Relaxed structures from a DFT study of OH adsorbed on Rh(111) precovered with 6.0 O per nm²

They can include metastable forms and reference structures, such as a clean host or a free molecule. Learned potentials proposed many of the starting structures, and made any amorphous part.

A slab (HO7Rh64), relaxed in rev-vdW-DF2 with the first 32 atoms held:
72
Lattice="10.7803 0 0 -5.3901 9.336 0 0 0 22.5" pbc="T T F"
Rh 0 1.556 6
Rh 2.695 1.556 6
Rh 5.39 1.556 6
Rh 8.085 1.556 6
Rh -1.347 3.89 6
Rh 1.347 3.89 6
Rh 4.043 3.89 6
Rh 6.738 3.89 6
Rh -2.695 6.224 6
Rh 0 6.224 6
Rh 2.695 6.224 6
Rh 5.39 6.224 6
Rh -4.043 8.558 6
Rh -1.348 8.558 6
Rh 1.348 8.558 6
Rh 4.043 8.558 6
Rh 1.347 0.778 8.2
Rh 4.043 0.778 8.2
Rh 6.738 0.778 8.2
Rh 9.433 0.778 8.2
Rh 0 3.112 8.2
Rh 2.695 3.112 8.2
Rh 5.39 3.112 8.2
Rh 8.085 3.112 8.2
Rh -1.347 5.446 8.2
Rh 1.347 5.446 8.2
Rh 4.043 5.446 8.2
Rh 6.738 5.446 8.2
Rh -2.695 7.78 8.2
Rh 0 7.78 8.2
Rh 2.695 7.78 8.2
Rh 5.39 7.78 8.2
Rh 5.392 0.002 10.348
Rh 10.772 0.004 10.329
Rh 4.04 2.338 10.347
Rh 2.69 4.668 10.308
Rh 5.384 4.664 10.343
Rh -4.045 7.009 10.337
Rh -1.344 2.343 10.378
Rh 1.339 2.32 10.424
Rh 6.739 2.337 10.397
Rh -2.689 4.66 10.356
Rh 0.002 4.665 10.4
Rh -1.347 7.006 10.406
Rh 1.337 6.99 10.393
Rh 4.043 6.996 10.395
Rh -2.694 9.331 10.375
Rh 2.697 9.333 10.396
Rh 1.396 3.889 12.549
Rh -2.77 6.228 12.544
Rh 7.987 1.526 12.58
Rh 2.711 1.55 12.557
Rh 5.382 1.619 12.611
Rh 4.016 3.906 12.582
Rh 6.681 3.892 12.595
Rh 2.73 6.228 12.607
Rh 5.411 6.21 12.564
Rh 3.992 8.506 12.603
Rh -4.068 8.566 12.568
Rh 1.372 8.553 12.593
Rh 0.027 1.554 12.699
Rh -1.301 3.906 12.674
Rh -0.044 6.197 12.683
Rh -1.397 8.566 12.702
O 9.27 2.28 13.809
O 2.704 4.684 13.847
O 5.363 9.204 13.84
O 4.029 0.895 13.872
O 6.718 5.44 13.866
O 0.083 7.812 13.854
O -0.64 5.04 14.312
H -1.374 5.482 14.79

A slab (HO7Rh64), relaxed in rev-vdW-DF2 with the first 32 atoms held:
72
Lattice="10.7803 0 0 -5.3901 9.336 0 0 0 22.5" pbc="T T F"
Rh 0 1.556 6
Rh 2.695 1.556 6
Rh 5.39 1.556 6
Rh 8.085 1.556 6
Rh -1.347 3.89 6
Rh 1.347 3.89 6
Rh 4.043 3.89 6
Rh 6.738 3.89 6
Rh -2.695 6.224 6
Rh 0 6.224 6
Rh 2.695 6.224 6
Rh 5.39 6.224 6
Rh -4.043 8.558 6
Rh -1.348 8.558 6
Rh 1.348 8.558 6
Rh 4.043 8.558 6
Rh 1.347 0.778 8.2
Rh 4.043 0.778 8.2
Rh 6.738 0.778 8.2
Rh 9.433 0.778 8.2
Rh 0 3.112 8.2
Rh 2.695 3.112 8.2
Rh 5.39 3.112 8.2
Rh 8.085 3.112 8.2
Rh -1.347 5.446 8.2
Rh 1.347 5.446 8.2
Rh 4.043 5.446 8.2
Rh 6.738 5.446 8.2
Rh -2.695 7.78 8.2
Rh 0 7.78 8.2
Rh 2.695 7.78 8.2
Rh 5.39 7.78 8.2
Rh 1.355 6.999 10.345
Rh -2.696 9.332 10.347
Rh 2.692 9.327 10.344
Rh 0.009 0.004 10.378
Rh 5.394 0.019 10.389
Rh -1.349 2.342 10.352
Rh 1.344 2.324 10.382
Rh 4.042 2.346 10.387
Rh 6.74 2.325 10.38
Rh -0.007 4.686 10.351
Rh 2.685 4.665 10.357
Rh 5.404 4.668 10.357
Rh 8.079 4.671 10.411
Rh -1.349 7.013 10.399
Rh 4.044 6.997 10.406
Rh 6.725 6.999 10.354
Rh 3.995 3.943 12.518
Rh 4.05 8.598 12.54
Rh 2.707 1.547 12.591
Rh 8.086 1.51 12.569
Rh 1.339 3.847 12.554
Rh 6.811 3.819 12.553
Rh -1.334 3.958 12.615
Rh -2.671 6.208 12.599
Rh -0.021 6.263 12.598
Rh -4.031 8.531 12.584
Rh 1.367 8.517 12.57
Rh -1.347 8.601 12.552
Rh 0.029 1.545 12.728
Rh 2.688 6.211 12.709
Rh 5.396 6.212 12.698
Rh 5.445 1.585 12.751
O 3.996 0.749 13.868
O 9.36 0.72 13.87
O 0.002 3.223 13.867
O 4.049 5.349 13.917
O -3.949 7.042 13.871
O 1.255 7.047 13.88
O 6.183 2.868 14.284
H 5.456 3.34 14.744

A slab (HO7Rh64), relaxed in rev-vdW-DF2 with the first 32 atoms held:
72
Lattice="10.7803 0 0 -5.3901 9.336 0 0 0 22.5" pbc="T T F"
Rh 0 1.556 6
Rh 2.695 1.556 6
Rh 5.39 1.556 6
Rh 8.085 1.556 6
Rh -1.347 3.89 6
Rh 1.347 3.89 6
Rh 4.043 3.89 6
Rh 6.738 3.89 6
Rh -2.695 6.224 6
Rh 0 6.224 6
Rh 2.695 6.224 6
Rh 5.39 6.224 6
Rh -4.043 8.558 6
Rh -1.348 8.558 6
Rh 1.348 8.558 6
Rh 4.043 8.558 6
Rh 1.347 0.778 8.2
Rh 4.043 0.778 8.2
Rh 6.738 0.778 8.2
Rh 9.433 0.778 8.2
Rh 0 3.112 8.2
Rh 2.695 3.112 8.2
Rh 5.39 3.112 8.2
Rh 8.085 3.112 8.2
Rh -1.347 5.446 8.2
Rh 1.347 5.446 8.2
Rh 4.043 5.446 8.2
Rh 6.738 5.446 8.2
Rh -2.695 7.78 8.2
Rh 0 7.78 8.2
Rh 2.695 7.78 8.2
Rh 5.39 7.78 8.2
Rh 8.094 0.008 10.348
Rh 1.343 2.335 10.331
Rh 0 4.663 10.331
Rh 5.383 4.67 10.349
Rh -4.038 7.005 10.331
Rh 0.005 0 10.396
Rh 2.7 0.011 10.356
Rh 5.407 0.004 10.405
Rh -1.345 2.337 10.404
Rh 4.044 2.324 10.371
Rh 6.739 2.356 10.385
Rh 2.676 4.657 10.414
Rh 8.076 4.665 10.411
Rh -1.339 6.999 10.353
Rh 1.354 7.005 10.382
Rh 4.062 6.992 10.371
Rh 4.008 3.91 12.55
Rh -2.653 6.269 12.53
Rh -0.054 1.494 12.601
Rh 2.664 1.568 12.558
Rh 8.097 1.591 12.609
Rh -1.392 3.867 12.605
Rh 0.019 6.212 12.564
Rh 2.737 6.198 12.567
Rh 5.388 6.22 12.569
Rh -4.055 8.54 12.583
Rh 4.101 8.536 12.611
Rh -1.367 8.552 12.603
Rh 5.328 1.485 12.663
Rh 1.373 3.908 12.725
Rh 6.758 3.964 12.748
Rh 1.331 8.518 12.688
O 1.302 2.205 13.838
O 5.282 3.113 13.824
O -0.126 4.721 13.839
O 2.789 7.707 13.85
O -2.706 7.799 13.846
O 6.804 0.807 13.853
O 6.328 5.452 14.225
H 5.711 4.952 14.807

A slab (HO7Rh64), relaxed in rev-vdW-DF2 with the first 32 atoms held:
72
Lattice="10.7803 0 0 -5.3901 9.336 0 0 0 22.5" pbc="T T F"
Rh 0 1.556 6
Rh 2.695 1.556 6
Rh 5.39 1.556 6
Rh 8.085 1.556 6
Rh -1.347 3.89 6
Rh 1.347 3.89 6
Rh 4.043 3.89 6
Rh 6.738 3.89 6
Rh -2.695 6.224 6
Rh 0 6.224 6
Rh 2.695 6.224 6
Rh 5.39 6.224 6
Rh -4.043 8.558 6
Rh -1.348 8.558 6
Rh 1.348 8.558 6
Rh 4.043 8.558 6
Rh 1.347 0.778 8.2
Rh 4.043 0.778 8.2
Rh 6.738 0.778 8.2
Rh 9.433 0.778 8.2
Rh 0 3.112 8.2
Rh 2.695 3.112 8.2
Rh 5.39 3.112 8.2
Rh 8.085 3.112 8.2
Rh -1.347 5.446 8.2
Rh 1.347 5.446 8.2
Rh 4.043 5.446 8.2
Rh 6.738 5.446 8.2
Rh -2.695 7.78 8.2
Rh 0 7.78 8.2
Rh 2.695 7.78 8.2
Rh 5.39 7.78 8.2
Rh 2.692 0 10.329
Rh 1.345 2.328 10.329
Rh 5.39 4.667 10.323
Rh 4.039 7.01 10.342
Rh 8.083 0.018 10.385
Rh 4.022 2.322 10.413
Rh 6.734 2.33 10.35
Rh 9.429 2.333 10.399
Rh -2.688 4.67 10.35
Rh -0.011 4.655 10.399
Rh 2.683 4.671 10.381
Rh -4.041 7.002 10.393
Rh -1.344 7.01 10.356
Rh 1.351 7.003 10.411
Rh -0.001 9.327 10.378
Rh 5.391 9.332 10.397
Rh 6.717 3.898 12.487
Rh -0.002 1.519 12.557
Rh 5.368 1.609 12.573
Rh 1.363 3.881 12.568
Rh 4.087 3.878 12.559
Rh -2.73 6.21 12.587
Rh -0.027 6.236 12.597
Rh 5.437 6.2 12.598
Rh -4.091 8.492 12.593
Rh -1.376 8.575 12.561
Rh 4.065 8.564 12.603
Rh 2.739 1.574 12.721
Rh 8.132 1.601 12.708
Rh -1.36 3.878 12.709
Rh 2.663 6.186 12.689
Rh 1.286 8.524 12.678
O 6.654 0.837 13.83
O 1.247 2.387 13.828
O -2.741 9.208 13.839
O 4.134 5.379 13.851
O -1.37 5.527 13.862
O 2.763 7.812 13.852
O 8.879 2.673 14.326
H 8.151 3.068 14.853

A slab (HO7Rh64), relaxed in rev-vdW-DF2 with the first 32 atoms held:
72
Lattice="10.7803 0 0 -5.3901 9.336 0 0 0 22.5" pbc="T T F"
Rh 0 1.556 6
Rh 2.695 1.556 6
Rh 5.39 1.556 6
Rh 8.085 1.556 6
Rh -1.347 3.89 6
Rh 1.347 3.89 6
Rh 4.043 3.89 6
Rh 6.738 3.89 6
Rh -2.695 6.224 6
Rh 0 6.224 6
Rh 2.695 6.224 6
Rh 5.39 6.224 6
Rh -4.043 8.558 6
Rh -1.348 8.558 6
Rh 1.348 8.558 6
Rh 4.043 8.558 6
Rh 1.347 0.778 8.2
Rh 4.043 0.778 8.2
Rh 6.738 0.778 8.2
Rh 9.433 0.778 8.2
Rh 0 3.112 8.2
Rh 2.695 3.112 8.2
Rh 5.39 3.112 8.2
Rh 8.085 3.112 8.2
Rh -1.347 5.446 8.2
Rh 1.347 5.446 8.2
Rh 4.043 5.446 8.2
Rh 6.738 5.446 8.2
Rh -2.695 7.78 8.2
Rh 0 7.78 8.2
Rh 2.695 7.78 8.2
Rh 5.39 7.78 8.2
Rh 10.775 0.003 10.335
Rh 4.042 2.332 10.344
Rh 9.428 2.329 10.333
Rh 2.688 4.673 10.335
Rh 1.344 7.01 10.347
Rh 2.694 0.007 10.383
Rh 5.389 0.018 10.37
Rh 1.33 2.335 10.404
Rh 6.729 2.333 10.399
Rh -2.691 4.659 10.36
Rh 0.006 4.667 10.416
Rh 5.379 4.662 10.356
Rh -4.041 7.006 10.359
Rh -1.35 6.995 10.394
Rh 4.045 6.998 10.395
Rh 2.698 9.334 10.404
Rh 2.72 1.528 12.571
Rh 8.034 1.544 12.593
Rh 5.422 1.579 12.605
Rh -1.344 3.867 12.575
Rh 4.035 3.859 12.568
Rh 6.699 3.897 12.577
Rh -2.738 6.196 12.608
Rh 2.723 6.239 12.608
Rh 5.355 6.178 12.583
Rh 4.004 8.485 12.589
Rh -4.015 8.583 12.568
Rh -1.406 8.559 12.584
Rh 1.341 8.584 12.599
Rh -0.021 1.543 12.699
Rh 1.354 3.866 12.685
Rh -0.065 6.208 12.697
O 9.3 2.385 13.847
O 1.41 5.488 13.848
O -0.029 7.884 13.833
O 5.368 9.18 13.821
O 2.79 3.034 13.861
O 6.696 5.427 13.862
O 5.405 1.575 14.545
H 4.713 2.18 14.882

A slab (O6Rh64), relaxed in rev-vdW-DF2 with the first 32 atoms held:
70
Lattice="10.7803 0 0 -5.3901 9.336 0 0 0 22.5" pbc="T T F"
Rh 0 1.556 6
Rh 2.695 1.556 6
Rh 5.39 1.556 6
Rh 8.085 1.556 6
Rh -1.347 3.89 6
Rh 1.347 3.89 6
Rh 4.043 3.89 6
Rh 6.738 3.89 6
Rh -2.695 6.224 6
Rh 0 6.224 6
Rh 2.695 6.224 6
Rh 5.39 6.224 6
Rh -4.043 8.558 6
Rh -1.348 8.558 6
Rh 1.348 8.558 6
Rh 4.043 8.558 6
Rh 1.347 0.778 8.2
Rh 4.043 0.778 8.2
Rh 6.738 0.778 8.2
Rh 9.433 0.778 8.2
Rh 0 3.112 8.2
Rh 2.695 3.112 8.2
Rh 5.39 3.112 8.2
Rh 8.085 3.112 8.2
Rh -1.347 5.446 8.2
Rh 1.347 5.446 8.2
Rh 4.043 5.446 8.2
Rh 6.738 5.446 8.2
Rh -2.695 7.78 8.2
Rh 0 7.78 8.2
Rh 2.695 7.78 8.2
Rh 5.39 7.78 8.2
Rh 1.357 6.997 10.347
Rh 2.693 9.327 10.347
Rh 0.006 0.005 10.379
Rh -1.349 2.34 10.354
Rh 1.348 2.324 10.385
Rh 6.741 2.328 10.382
Rh 4.042 2.351 10.375
Rh -2.685 4.676 10.382
Rh 0.001 4.683 10.355
Rh 2.687 4.666 10.375
Rh 5.398 4.67 10.358
Rh -1.349 7.011 10.399
Rh 4.046 6.998 10.406
Rh 6.728 6.999 10.354
Rh -2.696 9.331 10.351
Rh 0.001 9.333 10.351
Rh 6.792 3.818 12.518
Rh 4.039 8.615 12.539
Rh 8.023 1.534 12.613
Rh 2.729 1.552 12.591
Rh 5.404 1.58 12.605
Rh 1.339 3.845 12.556
Rh -1.353 3.947 12.612
Rh 4.043 3.924 12.576
Rh -2.677 6.204 12.603
Rh -0.021 6.258 12.598
Rh -4.035 8.543 12.588
Rh 1.354 8.531 12.576
Rh -1.341 8.604 12.564
Rh 0.018 1.55 12.727
Rh 2.691 6.218 12.694
Rh 5.401 6.214 12.699
O 9.331 0.739 13.866
O 4.061 0.797 13.862
O -0.006 3.223 13.863
O 4.044 5.368 13.909
O -3.944 7.052 13.864
O 1.256 7.051 13.873
